Relaxed structures from a DFT study of Pt on Si's site at the perfect 60° dislocation in Si (Fd-3m)

They can include metastable forms and reference structures, such as a clean host or a free molecule. Learned potentials proposed many of the starting structures, and made any amorphous part.

The defect in the dipole's cell (PtSi575, charge -2), relaxed in r2SCAN:
576
Lattice="18.2425 -18.9558 -1.0481 21.6862 18.9558 0.6063 0 0 15.3992" pbc="T T T"
Si 23.809 -0.422 -0.151
Si 17.622 -2.763 -0.059
Si 25.944 0.409 -0.132
Si 19.834 -16.199 -0.002
Si 15.467 -15.441 0.038
Si 22.111 -15.389 0.014
Si 20.046 -6.725 0.05
Si 15.471 -3.599 0.004
Si 22.101 -3.567 -0.026
Si 24.309 -2.752 0.001
Si 15.642 -13.091 0.118
Si 22.283 -13.025 0.065
Si 17.849 -12.255 0.078
Si 24.553 -12.26 0.109
Si 17.891 -9.895 0.099
Si 24.599 -9.868 0.109
Si 20.102 -9.086 0.078
Si 13.493 -6.838 0.138
Si 26.846 -6.645 0.129
Si 15.636 -5.953 0.082
Si 22.257 -5.929 0.052
Si 11.283 -3.179 0.139
Si 13.537 -9.158 0.165
Si 26.852 -9.069 0.17
Si 29.095 -5.755 0.196
Si 29.1 -3.301 0.16
Si 11.336 -9.891 0.33
Si 10.878 -0.929 0.326
Si 31.536 -2.631 0.353
Si 32.229 -0.32 0.446
Si 9.116 -6.144 0.471
Si 38.794 -0.435 0.503
Si 34.504 0.391 0.508
Si 6.899 -6.786 0.59
Si 9.126 -3.856 0.581
Si 4.961 -2.733 0.748
Si 34.917 2.732 0.684
Si 30.773 3.823 0.877
Si 33.024 6.756 0.867
Si 5.413 -0.399 0.962
Si 7.689 0.32 1.032
Si 1.131 0.421 0.964
Si 30.807 6.112 0.986
Si 8.397 2.626 1.131
Si 28.595 9.859 1.119
Si 29.063 0.845 1.344
Si 10.839 3.292 1.343
Si 10.842 5.746 1.298
Si 26.472 6.745 1.274
Si 13.085 9.058 1.319
Si 26.411 9.084 1.269
Si 24.284 13.072 1.337
Si 28.646 3.099 1.436
Si 17.679 5.907 1.436
Si 24.307 5.924 1.392
Si 13.093 6.633 1.363
Si 19.891 6.704 1.432
Si 19.833 9.067 1.399
Si 15.338 9.856 1.375
Si 22.043 9.875 1.371
Si 15.381 12.249 1.372
Si 22.08 12.235 1.389
Si 17.65 13.013 1.41
Si 24.429 15.425 1.409
Si 15.626 2.723 1.499
Si 17.838 3.543 1.52
Si 24.463 3.576 1.505
Si 17.817 15.378 1.457
Si 20.093 16.185 1.469
Si 22.313 2.74 1.557
Si 13.97 -0.459 1.674
Si 20.531 -0.417 1.742
Si 16.11 0.386 1.667
Si 27.157 -0.323 1.833
Si 22.706 0.397 1.759
Si 16.524 -16.246 1.943
Si 18.76 -15.398 1.929
Si 18.752 -3.57 1.883
Si 14.368 -2.81 1.924
Si 20.937 -2.764 1.877
Si 18.94 -13.04 1.992
Si 21.175 -12.233 1.991
Si 21.223 -9.868 2.003
Si 16.798 -9.101 2.03
Si 23.459 -9.078 2.024
Si 16.735 -6.747 2.008
Si 23.418 -6.702 1.99
Si 18.919 -5.93 1.967
Si 25.652 -5.89 2.032
Si 12.353 -3.905 2.043
Si 25.538 -3.51 1.959
Si 27.779 -2.629 2.028
Si 14.588 -12.27 2.056
Si 14.614 -9.932 2.086
Si 27.976 -9.919 2.114
Si 30.227 -6.623 2.143
Si 12.428 -6.189 2.116
Si 32.512 -5.885 2.245
Si 10.235 -9.163 2.293
Si 32.637 -3.5 2.282
Si 34.976 -2.768 2.343
Si 31.224 0.679 2.317
Si 10.221 -6.862 2.357
Si 35.509 -0.442 2.428
Si 37.769 0.374 2.446
Si 5.851 -5.956 2.537
Si 8.105 -2.945 2.541
Si 5.914 -3.626 2.638
Si 31.77 2.928 2.732
Si 33.975 3.603 2.654
Si 10.832 -0.894 2.772
Si 34.068 5.935 2.759
Si 2.176 -0.392 2.889
Si 4.455 0.422 2.929
Si 8.551 -0.661 2.951
Si 4.955 2.753 2.987
Si 29.718 6.829 2.959
Si 29.695 9.132 3.021
Si 7.296 3.476 3.056
Si 7.424 5.864 3.091
Si 27.551 6.049 3.228
Si 9.709 6.603 3.199
Si 11.961 9.902 3.225
Si 25.315 9.914 3.191
Si 25.335 12.25 3.236
Si 12.149 2.625 3.324
Si 14.286 5.874 3.31
Si 16.521 6.685 3.348
Si 23.199 6.726 3.315
Si 16.477 9.064 3.31
Si 23.136 9.079 3.288
Si 18.714 9.852 3.324
Si 18.759 12.219 3.332
Si 20.994 13.026 3.325
Si 14.4 3.491 3.39
Si 27.636 3.731 3.412
Si 21.014 5.913 3.363
Si 21.165 15.385 3.383
Si 23.401 16.23 3.361
Si 12.681 0.304 3.5
Si 18.995 2.746 3.472
Si 25.557 2.79 3.452
Si 21.178 3.555 3.46
Si 17.217 -0.424 3.638
Si 19.38 0.399 3.638
Si 23.908 -0.396 3.714
Si 26.068 0.478 3.739
Si 19.829 -16.196 3.847
Si 22.106 -3.556 3.824
Si 17.63 -2.767 3.799
Si 15.493 -15.441 3.888
Si 22.105 -15.383 3.863
Si 22.281 -13.022 3.915
Si 17.855 -12.254 3.927
Si 17.894 -9.893 3.948
Si 20.105 -9.083 3.927
Si 20.049 -6.719 3.897
Si 15.637 -5.958 3.938
Si 22.262 -5.922 3.901
Si 15.482 -3.602 3.85
Si 11.208 -2.995 3.852
Si 24.321 -2.743 3.853
Si 15.647 -13.086 3.96
Si 24.55 -12.258 3.957
Si 24.597 -9.869 3.958
Si 13.547 -9.185 4.044
Si 26.85 -9.074 4.02
Si 13.508 -6.873 4.042
Si 26.841 -6.652 3.979
Si 29.09 -5.767 4.042
Si 29.085 -3.32 4
Si 11.34 -9.907 4.184
Si 31.512 -2.654 4.196
Si 32.108 -0.329 4.241
Si 9.127 -6.089 4.31
Si 34.438 0.393 4.333
Si 6.91 -6.744 4.433
Si 9.12 -3.79 4.407
Si 38.805 -0.44 4.359
Si 34.955 2.72 4.542
Si 4.985 -2.734 4.611
Si 30.817 3.78 4.736
Si 33.027 6.738 4.72
Si 1.12 0.425 4.809
Si 30.811 6.08 4.84
Si 5.512 -0.41 4.851
Si 7.858 0.299 4.968
Si 8.427 2.633 4.99
Si 28.596 9.902 4.967
Si 26.422 6.874 5.108
Si 26.388 9.182 5.112
Si 10.852 3.3 5.2
Si 10.847 5.749 5.152
Si 24.3 5.946 5.242
Si 13.097 6.634 5.215
Si 13.086 9.057 5.17
Si 15.339 9.853 5.227
Si 22.045 9.877 5.222
Si 15.384 12.244 5.225
Si 22.082 12.237 5.24
Si 24.291 13.066 5.187
Si 28.741 2.974 5.318
Si 17.678 5.905 5.289
Si 19.892 6.703 5.286
Si 19.834 9.067 5.251
Si 17.652 13.007 5.261
Si 17.822 15.37 5.309
Si 24.445 15.423 5.267
Si 20.093 16.181 5.318
Si 15.619 2.726 5.352
Si 22.303 2.754 5.403
Si 17.839 3.539 5.381
Si 24.447 3.591 5.357
Si 13.838 -0.5 5.499
Si 16.007 0.377 5.506
Si 20.546 -0.414 5.575
Si 22.707 0.41 5.579
Si 18.758 -3.57 5.737
Si 20.941 -2.76 5.728
Si 27.248 -0.323 5.715
Si 16.529 -16.245 5.802
Si 18.765 -15.401 5.787
Si 18.94 -13.042 5.845
Si 21.175 -12.234 5.844
Si 23.418 -6.701 5.841
Si 18.929 -5.928 5.819
Si 12.283 -3.733 5.807
Si 25.542 -3.507 5.81
Si 14.372 -2.809 5.762
Si 14.611 -12.281 5.91
Si 14.636 -9.953 5.945
Si 21.223 -9.867 5.855
Si 16.807 -9.096 5.881
Si 23.46 -9.079 5.875
Si 16.746 -6.741 5.859
Si 12.383 -6.059 5.932
Si 25.652 -5.889 5.883
Si 27.79 -2.642 5.877
Si 27.976 -9.916 5.965
Si 30.228 -6.62 5.994
Si 10.243 -9.138 6.131
Si 32.513 -5.882 6.094
Si 32.639 -3.495 6.129
Si 10.215 -6.835 6.196
Si 34.978 -2.768 6.188
Si 31.386 0.645 6.232
Si 35.485 -0.438 6.254
Si 37.759 0.376 6.285
Si 5.866 -5.938 6.394
Si 8.167 -2.939 6.416
Si 29.105 0.879 6.408
Si 5.957 -3.607 6.503
Si 34.034 3.614 6.511
Si 31.848 2.932 6.587
Si 34.09 5.944 6.611
Si 2.153 -0.393 6.722
Si 4.414 0.431 6.741
Si 4.951 2.757 6.829
Si 29.719 6.86 6.787
Si 8.752 -0.714 6.91
Si 7.294 3.49 6.897
Si 7.422 5.873 6.937
Si 29.702 9.161 6.857
Si 27.512 6.191 7.024
Si 9.709 6.609 7.048
Si 27.584 3.909 7.085
Si 23.139 9.089 7.142
Si 11.961 9.904 7.076
Si 25.315 9.938 7.065
Si 25.343 12.27 7.101
Si 12.15 2.596 7.183
Si 14.394 3.483 7.244
Si 14.283 5.867 7.163
Si 21.021 5.916 7.219
Si 16.518 6.683 7.201
Si 23.204 6.734 7.172
Si 16.476 9.061 7.162
Si 18.713 9.851 7.176
Si 18.757 12.217 7.185
Si 20.992 13.024 7.176
Si 21.158 15.382 7.233
Si 23.389 16.227 7.205
Si 19.017 2.751 7.332
Si 25.58 2.803 7.276
Si 21.208 3.558 7.33
Si 12.745 0.28 7.427
Si 17.222 -0.415 7.456
Si 23.832 -0.395 7.541
Si 19.4 0.402 7.472
Si 25.972 0.451 7.543
Si 17.626 -2.758 7.643
Si 19.835 -16.201 7.703
Si 22.111 -15.39 7.717
Si 15.475 -3.594 7.706
Si 22.109 -3.554 7.675
Si 24.319 -2.733 7.699
Si 15.502 -15.443 7.756
Si 15.653 -13.09 7.822
Si 22.283 -13.026 7.767
Si 17.856 -12.251 7.78
Si 24.552 -12.261 7.81
Si 17.896 -9.891 7.8
Si 24.599 -9.869 7.81
Si 20.106 -9.081 7.779
Si 13.499 -6.829 7.837
Si 20.05 -6.718 7.751
Si 26.846 -6.646 7.829
Si 15.641 -5.947 7.782
Si 22.262 -5.919 7.753
Si 11.286 -3.171 7.839
Si 13.548 -9.147 7.863
Si 26.852 -9.07 7.871
Si 29.095 -5.758 7.894
Si 29.101 -3.305 7.854
Si 11.348 -9.874 8.026
Si 10.878 -0.923 8.026
Si 31.538 -2.639 8.051
Si 9.12 -6.131 8.171
Si 38.793 -0.435 8.215
Si 32.238 -0.333 8.155
Si 34.514 0.385 8.214
Si 6.901 -6.761 8.288
Si 9.128 -3.845 8.281
Si 4.961 -2.734 8.449
Si 34.968 2.72 8.412
Si 30.835 3.854 8.526
Si 33.042 6.775 8.556
Si 5.412 -0.399 8.662
Si 7.688 0.32 8.732
Si 1.132 0.417 8.67
Si 30.826 6.141 8.669
Si 8.395 2.626 8.83
Si 28.594 9.891 8.816
Si 29.055 0.941 8.851
Si 28.674 3.202 8.958
Si 10.837 3.292 9.042
Si 10.842 5.745 8.998
Si 26.435 6.861 8.985
Si 13.085 9.057 9.02
Si 26.391 9.17 8.981
Si 24.285 13.072 9.045
Si 17.681 5.91 9.139
Si 24.311 5.944 9.096
Si 13.093 6.633 9.064
Si 19.893 6.707 9.137
Si 19.834 9.069 9.102
Si 15.338 9.855 9.078
Si 22.044 9.878 9.075
Si 15.383 12.248 9.077
Si 22.08 12.237 9.092
Si 17.651 13.012 9.113
Si 24.429 15.425 9.113
Si 15.627 2.726 9.202
Si 17.838 3.545 9.227
Si 24.535 3.597 9.226
Si 17.818 15.377 9.163
Si 20.094 16.184 9.172
Si 22.369 2.761 9.273
Si 13.971 -0.454 9.375
Si 20.556 -0.403 9.444
Si 16.111 0.389 9.37
Si 27.208 -0.275 9.488
Si 22.738 0.415 9.462
Si 18.768 -15.398 9.64
Si 18.76 -3.561 9.584
Si 14.371 -2.804 9.625
Si 20.947 -2.752 9.578
Si 16.535 -16.248 9.665
Si 18.943 -13.039 9.695
Si 21.178 -12.229 9.693
Si 21.227 -9.862 9.704
Si 16.8 -9.096 9.73
Si 23.464 -9.07 9.724
Si 16.739 -6.742 9.708
Si 23.426 -6.69 9.689
Si 18.924 -5.922 9.668
Si 25.66 -5.873 9.73
Si 12.356 -3.897 9.742
Si 25.555 -3.486 9.655
Si 27.796 -2.596 9.715
Si 14.591 -12.266 9.754
Si 14.616 -9.928 9.786
Si 27.976 -9.919 9.815
Si 30.226 -6.62 9.845
Si 12.435 -6.179 9.815
Si 32.511 -5.883 9.949
Si 10.248 -9.141 9.988
Si 32.632 -3.496 9.988
Si 34.971 -2.767 10.048
Si 31.174 0.72 9.964
Si 10.229 -6.844 10.056
Si 35.491 -0.439 10.147
Si 5.851 -5.952 10.243
Si 8.105 -2.943 10.243
Si 37.759 0.375 10.157
Si 5.914 -3.623 10.342
Si 31.758 2.952 10.407
Si 33.973 3.612 10.35
Si 10.831 -0.893 10.473
Si 34.07 5.94 10.451
Si 2.178 -0.394 10.595
Si 4.457 0.42 10.632
Si 29.735 6.886 10.631
Si 8.551 -0.66 10.652
Si 4.956 2.752 10.689
Si 29.707 9.178 10.71
Si 7.297 3.476 10.757
Si 7.424 5.864 10.792
Si 27.564 6.132 10.876
Si 9.709 6.604 10.899
Si 11.96 9.904 10.926
Si 25.313 9.928 10.925
Si 12.147 2.625 11.023
Si 27.827 3.848 10.995
Si 14.285 5.874 11.01
Si 16.52 6.686 11.05
Si 23.203 6.727 11.023
Si 16.477 9.064 11.012
Si 23.137 9.081 10.993
Si 18.714 9.852 11.026
Si 18.76 12.219 11.035
Si 25.333 12.259 10.956
Si 20.995 13.026 11.028
Si 14.396 3.491 11.089
Si 21.018 5.914 11.067
Si 21.166 15.384 11.086
Si 23.403 16.228 11.067
Si 12.68 0.304 11.201
Si 19.01 2.747 11.172
Si 25.725 2.85 11.174
Si 21.198 3.556 11.162
Si 17.223 -0.423 11.336
Si 19.39 0.4 11.335
Si 23.969 -0.361 11.409
Si 26.147 0.525 11.431
Si 15.482 -3.604 11.55
Si 22.124 -3.537 11.523
Si 17.63 -2.767 11.498
Si 19.836 -16.196 11.553
Si 15.469 -15.44 11.594
Si 22.109 -15.381 11.566
Si 22.283 -13.02 11.616
Si 17.851 -12.252 11.627
Si 17.895 -9.89 11.648
Si 20.107 -9.077 11.627
Si 20.056 -6.711 11.597
Si 15.634 -5.961 11.638
Si 22.271 -5.908 11.6
Si 11.207 -2.995 11.553
Si 24.344 -2.716 11.551
Si 15.64 -13.085 11.661
Si 24.552 -12.255 11.657
Si 24.599 -9.865 11.657
Si 13.536 -9.194 11.743
Si 26.852 -9.069 11.719
Si 13.504 -6.879 11.742
Si 26.843 -6.644 11.677
Si 29.088 -5.756 11.741
Si 29.085 -3.304 11.697
Si 11.326 -9.92 11.879
Si 31.496 -2.631 11.894
Si 32.015 -0.284 11.933
Si 9.127 -6.091 12.012
Si 34.379 0.407 12.034
Si 6.91 -6.748 12.137
Si 9.119 -3.791 12.108
Si 38.804 -0.441 12.062
Si 4.986 -2.736 12.315
Si 34.918 2.73 12.252
Si 30.653 3.771 12.337
Si 33.008 6.72 12.407
Si 1.119 0.427 12.511
Si 30.781 6.069 12.509
Si 5.514 -0.412 12.554
Si 7.859 0.298 12.67
Si 8.428 2.632 12.691
Si 28.6 9.898 12.67
Si 26.456 6.823 12.824
Si 26.405 9.144 12.826
Si 10.851 3.299 12.9
Si 10.847 5.749 12.852
Si 24.315 5.938 12.943
Si 13.095 6.635 12.914
Si 13.085 9.058 12.87
Si 15.338 9.854 12.928
Si 22.045 9.875 12.925
Si 15.383 12.245 12.926
Si 22.083 12.236 12.943
Si 24.291 13.066 12.903
Si 15.616 2.723 13.047
Pt 28.628 2.822 12.95
Si 24.504 3.586 13.047
Si 17.677 5.903 12.988
Si 19.891 6.701 12.987
Si 19.833 9.066 12.952
Si 17.65 13.007 12.962
Si 17.818 15.369 13.01
Si 24.446 15.423 12.975
Si 20.091 16.181 13.019
Si 22.345 2.755 13.092
Si 17.835 3.537 13.073
Si 13.837 -0.504 13.196
Si 16.006 0.374 13.202
Si 20.561 -0.411 13.269
Si 22.729 0.41 13.27
Si 18.761 -3.569 13.435
Si 20.946 -2.759 13.426
Si 27.272 -0.275 13.449
Si 16.519 -16.242 13.499
Si 18.759 -15.399 13.484
Si 18.939 -13.04 13.543
Si 21.175 -12.231 13.542
Si 23.424 -6.692 13.54
Si 18.929 -5.928 13.517
Si 12.279 -3.742 13.506
Si 25.557 -3.486 13.511
Si 14.368 -2.815 13.461
Si 14.596 -12.282 13.608
Si 14.628 -9.955 13.644
Si 21.225 -9.864 13.553
Si 16.801 -9.098 13.58
Si 23.463 -9.073 13.573
Si 16.744 -6.743 13.558
Si 12.377 -6.069 13.632
Si 25.66 -5.874 13.582
Si 27.809 -2.61 13.583
Si 27.976 -9.914 13.664
Si 30.225 -6.614 13.692
Si 10.233 -9.159 13.831
Si 32.509 -5.873 13.791
Si 32.631 -3.482 13.824
Si 10.21 -6.852 13.895
Si 34.971 -2.762 13.886
Si 35.462 -0.429 13.941
Si 37.745 0.379 13.978
Si 31.318 0.688 13.954
Si 5.868 -5.948 14.098
Si 8.166 -2.943 14.117
Si 5.958 -3.615 14.206
Si 33.935 3.63 14.192
Si 31.7 2.98 14.252
Si 34.069 5.948 14.31
Si 2.157 -0.39 14.42
Si 4.417 0.433 14.44
Si 29.052 0.94 14.354
Si 4.957 2.757 14.53
Si 29.718 6.821 14.484
Si 8.752 -0.718 14.611
Si 7.298 3.491 14.597
Si 7.424 5.875 14.636
Si 29.694 9.127 14.556
Si 27.56 6.011 14.699
Si 9.709 6.611 14.747
Si 23.143 9.081 14.841
Si 11.961 9.908 14.775
Si 25.329 9.906 14.773
Si 25.35 12.248 14.806
Si 12.149 2.593 14.881
Si 14.392 3.48 14.941
Si 27.649 3.684 14.859
Si 14.282 5.865 14.861
Si 21.023 5.911 14.916
Si 16.516 6.681 14.899
Si 23.208 6.726 14.868
Si 16.475 9.059 14.86
Si 18.711 9.85 14.875
Si 18.756 12.216 14.883
Si 20.99 13.023 14.876
Si 21.158 15.381 14.932
Si 23.387 16.232 14.906
Si 19.012 2.746 15.017
Si 25.557 2.751 14.996
Si 21.202 3.551 15.005
Si 17.22 -0.42 15.15
Si 12.744 0.276 15.125
Si 19.399 0.398 15.163
